Relaxed point defects in La2Mo3O12 (C2/c)

Each is one defect in a periodic cell, named by the atoms that it adds and removes. Nearby atoms may have rearranged, and its site needn't be the most stable one. Unless it was free, the lattice is the bulk crystal's, which may come from another functional.

Tc in place of one Mo atom (La12Mo17O72Tc, charge -1, atomic moments summing to 1.8 μB), loosely relaxed in HSE06:
102
Lattice="0 11.9087 0 3.7713 0 -11.4285 -11.3906 5.9543 -0.0007" pbc="T T T"
O 3.161 3.271 -11.021
O -0.638 9.215 -11.021
O 2.411 12.441 -10.962
O -4.432 15.17 -11.019
O -1.4 6.497 -10.938
O -5.194 12.444 -10.941
Mo 0.948 1.532 -10.583
Mo -2.857 7.496 -10.554
Mo -6.655 13.436 -10.567
La -6.674 7.426 -10.408
La 0.92 7.424 -10.395
La -2.882 13.374 -10.403
O -4.326 6.6 -10.291
O 3.259 6.594 -10.305
O -0.528 12.558 -10.304
O -1.426 3.554 -10.057
O -5.204 9.486 -10.027
O 2.382 9.487 -10.04
O 1.222 2.323 -9.064
O -7.199 5.456 -9.007
O 0.337 5.502 -8.976
O -2.591 8.283 -9.02
O -3.409 11.439 -8.987
O -6.391 14.228 -9.042
Mo -0.999 4.479 -8.584
Mo -4.753 10.432 -8.581
Mo -8.54 16.371 -8.579
O -2.336 5.494 -8.17
O -6.082 11.46 -8.191
O 1.528 11.454 -8.188
O -7.015 8.277 -8.148
O 0.61 8.292 -8.111
O -3.149 14.253 -8.125
O -0.539 3.535 -7.145
O -4.342 9.521 -7.094
O -8.11 15.451 -7.106
O -8.996 12.578 -6.949
O -1.435 12.591 -6.807
La 0.942 1.47 -6.742
O -5.311 6.827 -6.679
La -2.891 7.428 -6.717
La -6.667 13.349 -6.71
Mo 0.923 7.471 -6.603
Mo -2.892 13.506 -6.565
Mo -6.836 7.64 -6.536
O -8.118 6.437 -6.183
O -0.563 6.504 -6.222
O -8.815 9.016 -6.23
O -4.319 12.465 -6.182
O -1.335 9.223 -6.097
O -5.056 15.128 -6.118
O -2.502 2.752 -5.317
O -3.311 5.44 -5.251
O 1.299 8.608 -5.332
O -6.481 8.836 -5.247
O 0.523 11.341 -5.248
O -7.031 11.447 -5.237
Tc -8.363 10.202 -4.928
Mo -4.696 4.369 -4.844
O 1.413 5.1 -4.787
Mo -0.942 10.365 -4.841
La -0.791 4.517 -4.69
La -4.784 10.492 -4.682
La -8.548 16.374 -4.697
O -6.183 5.221 -4.575
O -2.398 11.264 -4.547
O 0.486 2.341 -4.339
O -3.322 8.378 -4.313
O -7.079 14.341 -4.315
O -4.406 3.613 -3.294
O -9.084 6.406 -3.259
O -1.529 6.433 -3.271
O -8.377 9.575 -3.25
O -0.649 9.567 -3.316
O -5.307 12.39 -3.221
Mo -10.415 7.431 -2.858
Mo -2.864 7.442 -2.858
Mo -6.651 13.407 -2.848
O -0.345 12.346 -2.455
O -1.218 3.63 -2.381
O -4.196 6.424 -2.45
O -5.052 9.592 -2.382
O -7.989 12.417 -2.422
O -8.833 15.528 -2.389
O -10.015 8.331 -1.356
O -2.415 8.368 -1.39
O -6.209 14.34 -1.381
O -7.094 5.301 -1.119
La -8.552 10.419 -1.105
O -10.898 11.276 -1.122
O -3.291 11.253 -1.119
La -4.74 4.485 -1.032
La -0.941 10.43 -1.028
Mo -0.972 4.421 -0.855
Mo -4.769 10.371 -0.853
Mo -8.562 16.314 -0.857
O -10.017 5.401 -0.477
O -2.441 5.418 -0.487
O -6.221 11.373 -0.478
O -3.19 2.685 -0.412
O -6.987 8.641 -0.387
O -10.787 14.589 -0.403

Tc in place of one Mo atom (La12Mo17O72Tc, charge -2, atomic moments summing to 0.9 μB), loosely relaxed in HSE06:
102
Lattice="0 11.9087 0 3.7713 0 -11.4285 -11.3906 5.9543 -0.0007" pbc="T T T"
O 3.161 3.327 -11.018
O -0.624 9.185 -10.992
O -5.214 12.449 -10.968
O 2.411 12.45 -11
O -4.464 15.128 -11.042
O -1.412 6.5 -10.9
Mo 0.93 1.515 -10.601
Mo -2.852 7.531 -10.551
Mo -6.673 13.446 -10.595
La -6.668 7.468 -10.447
La -2.909 13.335 -10.422
O -4.321 6.635 -10.308
O 3.248 6.599 -10.313
O -0.539 12.536 -10.303
La 0.905 7.395 -10.187
O -1.521 3.499 -10.101
O -5.188 9.489 -10.034
O 2.357 9.459 -9.956
O 1.207 2.324 -9.095
O -6.392 14.228 -9.07
O 0.297 5.323 -9.006
O -7.187 5.483 -9.039
O -2.604 8.321 -9.013
O -3.4 11.431 -8.972
Mo -1.089 4.39 -8.6
Mo -4.747 10.419 -8.574
Mo -8.519 16.403 -8.562
O -2.369 5.479 -8.192
O -6.068 11.456 -8.197
O 1.532 11.476 -8.198
O -6.956 8.293 -8.146
O -3.097 14.216 -8.105
O 0.504 7.842 -7.909
O -0.627 3.465 -7.151
O -4.355 9.53 -7.069
O -8.801 12.503 -7.131
O -8.087 15.51 -7.078
La 0.932 1.488 -6.741
La -2.798 7.439 -6.689
O -1.443 12.509 -6.702
La -6.675 13.356 -6.715
O -5.293 6.904 -6.573
Mo -6.833 7.684 -6.515
Mo -2.883 13.477 -6.528
Mo 1.056 7.052 -6.383
O -8.847 9.048 -6.339
O -8.101 6.458 -6.222
O -4.324 12.46 -6.169
O -0.734 6.461 -6.066
O -1.404 9.373 -6.062
O -5.067 15.158 -6.112
O -2.536 2.735 -5.285
O 1.472 8.344 -5.307
O 0.588 11.338 -5.292
O -3.347 5.435 -5.213
O 1.349 5.405 -5.21
O -6.595 8.885 -5.183
O -7.01 11.491 -5.173
Tc -8.381 10.24 -5.056
Mo -4.736 4.38 -4.819
Mo -0.968 10.511 -4.843
La -0.83 4.532 -4.697
La -4.789 10.476 -4.676
La -8.578 16.367 -4.714
O -6.232 5.227 -4.555
O 0.405 2.378 -4.471
O -2.424 11.371 -4.401
O -3.309 8.369 -4.293
O -7.055 14.359 -4.293
O -8.984 6.602 -3.404
O -0.572 9.666 -3.366
O -4.438 3.622 -3.267
O -8.947 9.576 -3.32
O -1.557 6.409 -3.195
O -5.257 12.394 -3.22
Mo -10.247 7.678 -2.944
Mo -6.627 13.384 -2.862
Mo -2.882 7.447 -2.82
O -0.105 0.608 -2.467
O -7.967 12.371 -2.47
O -1.171 3.642 -2.364
O -4.241 6.459 -2.393
O -5.068 9.576 -2.379
O -8.896 15.582 -2.413
O -2.402 8.433 -1.418
O -6.236 14.32 -1.391
O -9.909 8.358 -1.266
La -8.592 10.392 -1.169
O -7.111 5.287 -1.111
La -0.918 10.498 -1.1
O -3.296 11.23 -1.103
O -10.902 11.342 -1.126
La -4.749 4.498 -1.015
Mo -0.968 4.474 -0.851
Mo -8.582 16.304 -0.856
Mo -4.766 10.331 -0.835
O -2.46 5.427 -0.47
O -6.206 11.349 -0.483
O -3.219 2.668 -0.426
O -10.014 5.389 -0.439
O -6.952 8.656 -0.415
O -10.828 14.616 -0.416

Tc in place of one Mo atom (La12Mo17O72Tc, charge -3), loosely relaxed in HSE06:
102
Lattice="0 11.9087 0 3.7713 0 -11.4285 -11.3906 5.9543 -0.0007" pbc="T T T"
O 3.146 3.329 -11.012
O -0.617 9.183 -10.985
O 2.405 12.45 -11.002
O -5.21 12.468 -10.974
O -4.455 15.142 -11.037
O -1.414 6.489 -10.889
Mo 0.922 1.511 -10.609
Mo -6.675 13.461 -10.604
Mo -2.852 7.516 -10.543
La -6.673 7.462 -10.446
La -2.91 13.337 -10.428
O -4.319 6.618 -10.296
O 3.244 6.616 -10.323
O -0.545 12.528 -10.304
O -1.534 3.486 -10.119
La 0.896 7.402 -10.1
O -5.17 9.479 -10.036
O 2.345 9.456 -9.931
O 1.191 2.323 -9.106
O -6.39 14.247 -9.086
O 0.279 5.287 -9.023
O -7.185 5.47 -9.042
O -2.607 8.326 -9.016
O -3.385 11.43 -8.989
Mo -1.111 4.37 -8.604
Mo -4.74 10.425 -8.583
Mo -8.529 16.411 -8.549
O -2.384 5.469 -8.202
O -6.934 8.272 -8.175
O -6.058 11.473 -8.24
O 1.517 11.489 -8.205
O -3.094 14.236 -8.128
O 0.407 7.803 -7.899
O -0.634 3.454 -7.154
O -8.831 12.568 -7.177
O -4.36 9.55 -7.074
O -8.102 15.516 -7.068
La 0.988 1.521 -6.723
La -2.805 7.447 -6.689
O -1.43 12.531 -6.725
La -6.69 13.332 -6.696
O -5.289 6.924 -6.566
Mo -6.857 7.676 -6.524
Mo -2.87 13.492 -6.547
O -8.735 8.991 -6.353
O -8.096 6.404 -6.252
Mo 1.043 7.021 -6.344
O -4.299 12.471 -6.193
O -1.414 9.391 -6.07
O -5.08 15.164 -6.105
O -0.795 6.471 -6.044
O -2.545 2.744 -5.293
O 1.32 5.412 -5.26
O 1.463 8.347 -5.296
O 0.583 11.348 -5.297
O -6.928 11.512 -5.262
O -3.37 5.44 -5.208
O -6.589 8.837 -5.151
Tc -8.333 10.173 -4.975
Mo -4.749 4.382 -4.809
Mo -0.969 10.52 -4.846
La -0.833 4.538 -4.707
La -4.869 10.491 -4.687
La -8.587 16.375 -4.716
O 0.426 2.39 -4.477
O -6.241 5.227 -4.536
O -2.416 11.384 -4.408
O -3.308 8.365 -4.302
O -7.056 14.367 -4.278
O -8.946 6.611 -3.416
O -0.574 9.674 -3.365
O -4.437 3.624 -3.254
O -1.561 6.411 -3.187
O -8.948 9.502 -3.24
O -5.23 12.41 -3.203
Mo -10.19 7.719 -2.94
Mo -6.626 13.369 -2.867
Mo -2.889 7.456 -2.826
O -0.059 0.629 -2.458
O -7.948 12.322 -2.493
O -1.19 3.652 -2.359
O -4.249 6.466 -2.385
O -5.063 9.568 -2.369
O -8.905 15.588 -2.408
O -2.406 8.468 -1.449
O -6.26 14.313 -1.392
O -9.902 8.347 -1.206
O -7.106 5.295 -1.117
La -8.581 10.367 -1.128
La -0.908 10.523 -1.127
O -3.285 11.23 -1.106
O -10.9 11.34 -1.121
La -4.746 4.507 -1.015
Mo -8.577 16.312 -0.855
Mo -0.975 4.48 -0.847
Mo -4.753 10.326 -0.832
O -2.469 5.428 -0.467
O -6.193 11.341 -0.475
O -3.233 2.658 -0.438
O -10.008 5.388 -0.429
O -6.94 8.634 -0.414
O -10.832 14.637 -0.423
